Relaxed point defects in Pt5Cu3 (R-3m)

Each is one defect in a periodic cell, named by the atoms that it adds and removes. Nearby atoms may have rearranged, and its site needn't be the most stable one. Unless it was free, the lattice is the bulk crystal's, which may come from another functional.

One interstitial C atom (CCu6Pt10), relaxed in r2SCAN with the lattice free:
17
Lattice="5.4941 0.0009 0.0064 2.7463 -4.7567 0 5.4832 -3.1765 -8.9733" pbc="T T T"
Pt 9.603 -7.15 -6.768
Pt 10.951 -4.745 -6.818
Pt 9.613 -2.428 -6.818
Pt 8.275 -4.746 -6.749
C 6.839 -5.574 -5.628
Cu 4.13 -3.967 -4.448
Cu 6.884 -3.922 -4.403
Pt 2.737 -1.601 -4.425
Cu 5.546 -1.605 -4.403
Pt 5.48 -3.188 -2.217
Pt 8.236 -3.186 -2.213
Pt 4.109 -0.809 -2.182
Pt 6.86 -0.802 -2.213
Pt 8.243 -4.764 -0.024
Cu 4.095 -2.392 -0.009
Cu 6.864 -2.389 -0.045
Cu 2.731 -0.029 -0.009

One interstitial B atom (BCu24Pt40), relaxed in r2SCAN with the lattice free:
65
Lattice="-5.4537 3.1487 8.824 -5.4537 -3.1487 -8.824 0 -6.2974 8.824" pbc="T T T"
Pt -5.472 -3.162 -2.246
B -2.724 -1.576 -1.141
Cu -5.454 -4.733 -0.028
Cu -6.823 -2.361 -0.028
Cu -4.151 -2.4 0.042
Pt -6.806 -8.655 2.189
Pt -5.452 -6.298 2.174
Pt -6.815 -3.937 2.178
Pt -4.088 -3.946 2.189
Pt -10.896 -1.571 2.189
Pt -8.177 -1.577 2.174
Pt -5.459 -1.571 2.189
Pt -2.724 -1.576 2.21
Cu -5.46 -7.884 4.366
Cu -6.811 -5.513 4.382
Cu -4.082 -5.498 4.366
Cu -8.177 -3.146 4.382
Pt -5.45 -3.15 4.382
Cu -2.724 -3.137 4.385
Cu -9.555 -0.791 4.366
Cu -6.8 -0.791 4.366
Cu -4.076 -0.795 4.385
Cu -1.371 -0.795 4.385
Pt -4.165 -7.041 6.517
Pt -8.177 -0.091 6.517
Pt -9.52 -7.085 6.591
Pt -6.835 -7.085 6.591
Pt -10.893 -4.707 6.591
Pt -8.177 -4.724 6.585
Pt -5.462 -4.707 6.591
Pt -2.724 -4.699 6.578
Pt -9.551 -2.381 6.591
Pt -6.804 -2.381 6.591
Pt -4.087 -2.363 6.595
Pt -1.36 -2.363 6.595
Pt -5.429 -0.014 6.578
Pt -2.724 -0.001 6.595
Pt -10.885 -6.287 8.801
Cu -8.177 -6.297 8.796
Pt -5.47 -6.287 8.801
Cu -9.539 -3.938 8.796
Cu -6.816 -3.938 8.796
Cu -4.093 -3.93 8.796
Cu -1.355 -3.93 8.796
Pt -8.177 -1.598 8.801
Cu -5.448 -1.584 8.796
Pt -2.724 -1.576 8.798
Cu -4.079 0.787 8.796
Cu -2.724 -6.225 8.865
Cu -6.75 0.749 8.865
Pt -9.54 -5.511 10.995
Pt -6.815 -5.511 10.995
Pt -4.095 -5.507 11.013
Pt -8.177 -3.151 10.995
Pt -5.45 -3.149 10.998
Pt -2.724 -3.149 11.002
Pt -6.814 -0.797 11.013
Pt -4.087 -0.789 11.002
Pt -8.177 -4.724 13.168
Cu -5.442 -4.735 13.19
Pt -2.724 -4.724 13.206
Cu -4.09 -2.365 13.206
Cu -6.819 -2.35 13.19
Pt -5.451 -0.001 13.206
Pt -6.736 -3.892 15.341

One interstitial F atom (Cu24FPt40), relaxed in r2SCAN with the lattice free:
65
Lattice="-5.4409 3.1413 8.8614 -5.4409 -3.1413 -8.8615 0 -6.2826 8.8614" pbc="T T T"
Pt -4.072 -2.354 -6.63
Cu -6.455 -3.73 -4.388
Pt -8.152 -1.562 -4.404
Pt -9.509 -0.78 -2.194
Pt -6.794 -0.78 -2.194
Pt -6.78 -5.501 -2.145
Pt -8.152 -3.126 -2.145
Pt -5.425 -3.135 -2.146
Cu -6.785 -7.065 0.032
Pt -8.152 -4.709 0.047
Cu -5.428 -4.715 0.032
Cu -4.103 -2.372 -0.038
Cu -9.509 -2.348 0.032
Cu -6.795 -2.348 0.032
Cu -8.152 0.005 0.022
Pt -2.711 -1.568 1.925
Pt -6.795 -8.635 2.215
Pt -8.152 -6.281 2.243
Pt -5.432 -6.279 2.237
Pt -2.711 -6.279 2.232
Pt -9.513 -3.923 2.243
Pt -6.79 -3.923 2.243
Pt -4.074 -3.922 2.215
Pt -10.873 -1.572 2.215
Pt -8.152 -1.569 2.237
Pt -5.431 -1.572 2.215
Pt -6.791 0.787 2.232
F -2.711 -1.568 4.23
Pt -8.152 1.573 4.44
Cu -5.412 -7.791 4.451
Cu -9.507 -5.492 4.454
Cu -6.796 -5.492 4.454
Cu -4.113 -5.541 4.451
Cu -2.711 -3.528 4.473
Pt -10.867 -3.142 4.457
Cu -8.152 -3.144 4.454
Pt -5.436 -3.142 4.457
Cu -9.45 -0.796 4.451
Cu -6.853 -0.796 4.451
Cu -4.408 -0.588 4.473
Pt -4.073 -7.064 6.652
Pt -10.869 -4.709 6.667
Pt -8.152 -4.709 6.667
Pt -5.435 -4.709 6.667
Pt -2.711 -4.716 6.715
Pt -9.511 -2.357 6.667
Pt -6.793 -2.357 6.667
Pt -4.082 -2.36 6.717
Pt -8.152 0.001 6.652
Pt -5.437 0.006 6.715
Cu -2.711 -6.243 8.823
Cu -6.76 0.769 8.823
Pt -10.866 -6.277 8.872
Pt -5.437 -6.277 8.872
Cu -9.51 -3.925 8.884
Cu -6.794 -3.925 8.884
Cu -4.077 -3.924 8.893
Pt -8.152 -1.575 8.872
Cu -5.434 -1.574 8.893
Pt -4.067 -5.493 11.077
Pt -5.43 -3.138 11.098
Pt -6.788 -0.78 11.077
Cu -5.45 -4.649 13.312
Cu -6.749 -2.4 13.312
Pt -6.79 -3.923 15.514

One interstitial O atom (Cu24OPt40), relaxed in r2SCAN with the lattice free:
65
Lattice="-5.4428 3.1424 8.851 -5.4428 -3.1424 -8.851 0 -6.2848 8.851" pbc="T T T"
Cu -6.55 -3.8 -4.37
Pt -6.766 -5.508 -2.181
Pt -8.137 -3.133 -2.181
Pt -5.403 -3.138 -2.184
Cu -4.055 -2.359 -0.07
Cu -6.772 -7.075 -0.006
Pt -8.137 -4.716 0.012
Cu -5.412 -4.719 -0.006
Cu -9.497 -2.355 -0.006
Cu -6.777 -2.355 -0.006
Pt -2.694 -1.574 1.958
Pt -6.776 -8.633 2.179
Pt -8.137 -6.285 2.203
Pt -5.415 -6.288 2.202
Pt -9.495 -3.932 2.203
Pt -6.778 -3.932 2.203
Pt -4.064 -3.936 2.179
Pt -10.849 -1.578 2.179
Pt -8.137 -1.573 2.202
Pt -5.425 -1.578 2.179
O -2.694 -1.574 3.98
Pt -8.137 -7.838 4.414
Cu -5.403 -7.832 4.409
Cu -9.499 -5.502 4.415
Cu -6.775 -5.502 4.415
Cu -4.072 -5.526 4.409
Pt -10.841 -3.155 4.414
Pt -5.433 -3.155 4.414
Cu -8.137 -3.144 4.415
Cu -9.468 -0.79 4.409
Cu -6.806 -0.79 4.409
Cu -2.694 -3.406 4.481
Cu -4.281 -0.657 4.481
Pt -9.496 -7.07 6.627
Pt -6.778 -7.07 6.627
Pt -4.058 -7.071 6.6
Pt -10.855 -4.716 6.627
Pt -8.137 -4.716 6.627
Pt -5.419 -4.716 6.627
Pt -9.496 -2.362 6.627
Pt -6.778 -2.362 6.627
Pt -8.137 -0.006 6.6
Pt -2.694 -4.73 6.667
Pt -4.065 -2.365 6.67
Pt -5.428 0.005 6.667
Pt -10.86 -6.288 8.83
Cu -8.137 -6.285 8.838
Pt -5.414 -6.288 8.83
Cu -2.694 -6.287 8.781
Cu -9.496 -3.932 8.838
Cu -6.778 -3.932 8.838
Cu -4.059 -3.932 8.845
Pt -8.137 -1.572 8.83
Cu -5.419 -1.576 8.845
Cu -6.776 0.783 8.781
Pt -9.497 -5.502 11.042
Pt -6.776 -5.502 11.042
Pt -4.055 -5.491 11.03
Pt -8.137 -3.145 11.042
Pt -6.767 -0.794 11.03
Pt -5.416 -3.145 11.053
Pt -8.137 -4.716 13.243
Cu -5.428 -4.689 13.26
Cu -6.759 -2.384 13.26
Pt -6.773 -3.929 15.451

One interstitial H atom (Cu24HPt40), relaxed in r2SCAN with the lattice free:
65
Lattice="-5.4408 3.1413 8.8114 -5.4408 -3.1413 -8.8114 0 -6.2825 8.8114" pbc="T T T"
Cu -5.439 -1.573 -4.413
Pt -6.799 -5.5 -2.199
Pt -8.16 -3.143 -2.199
Pt -5.445 -3.146 -2.22
Cu -6.797 -7.063 -0.005
Cu -5.444 -4.721 -0.005
Cu -9.513 -2.359 -0.005
Cu -6.808 -2.359 -0.005
Cu -4.152 -2.4 -0.037
Cu -8.16 -0.003 -0.007
H -2.719 -1.573 0.577
Pt -6.793 -8.633 2.202
Pt -5.44 -6.285 2.196
Pt -6.8 -3.929 2.201
Pt -4.083 -3.939 2.202
Pt -10.87 -1.571 2.202
Pt -8.16 -1.573 2.196
Pt -5.45 -1.571 2.202
Pt -2.719 -1.573 2.273
Cu -6.8 -5.5 4.4
Cu -4.079 -5.5 4.399
Cu -8.16 -3.144 4.4
Pt -5.435 -3.141 4.402
Cu -2.719 -3.139 4.416
Pt -0.004 -3.141 4.402
Cu -9.52 -0.787 4.399
Cu -6.8 -0.787 4.399
Cu -4.075 -0.79 4.416
Cu -1.364 -0.79 4.416
Cu -5.441 1.568 4.399
Pt -2.719 1.563 4.402
Pt -6.801 -7.069 6.602
Pt -4.082 -7.069 6.591
Pt -8.16 -4.714 6.602
Pt -5.441 -4.715 6.602
Pt -2.719 -4.709 6.591
Pt -9.519 -2.36 6.602
Pt -6.801 -2.36 6.602
Pt -4.081 -2.359 6.612
Pt -8.16 -0.005 6.591
Pt -5.435 -0.005 6.591
Pt -5.443 -6.283 8.805
Cu -2.719 -6.202 8.774
Cu -9.521 -3.929 8.804
Cu -6.8 -3.929 8.804
Cu -4.083 -3.922 8.806
Pt -8.16 -1.577 8.805
Cu -5.436 -1.58 8.806
Pt -2.719 -1.573 8.813
Cu -6.728 0.741 8.774
Pt -9.519 -5.499 11.006
Pt -6.802 -5.499 11.006
Pt -4.087 -5.492 11.013
Pt -8.16 -3.146 11.006
Pt -5.44 -3.144 11.007
Pt -2.719 -3.143 11.013
Pt -6.797 -0.798 11.013
Pt -4.079 -0.788 11.013
Pt -8.16 -4.714 13.204
Cu -6.801 -2.359 13.21
Cu -4.08 -2.359 13.212
Pt -6.798 -3.928 15.402
Pt -4.079 -3.928 15.413
Pt -5.438 -1.574 15.413
Pt -5.437 -3.142 17.617
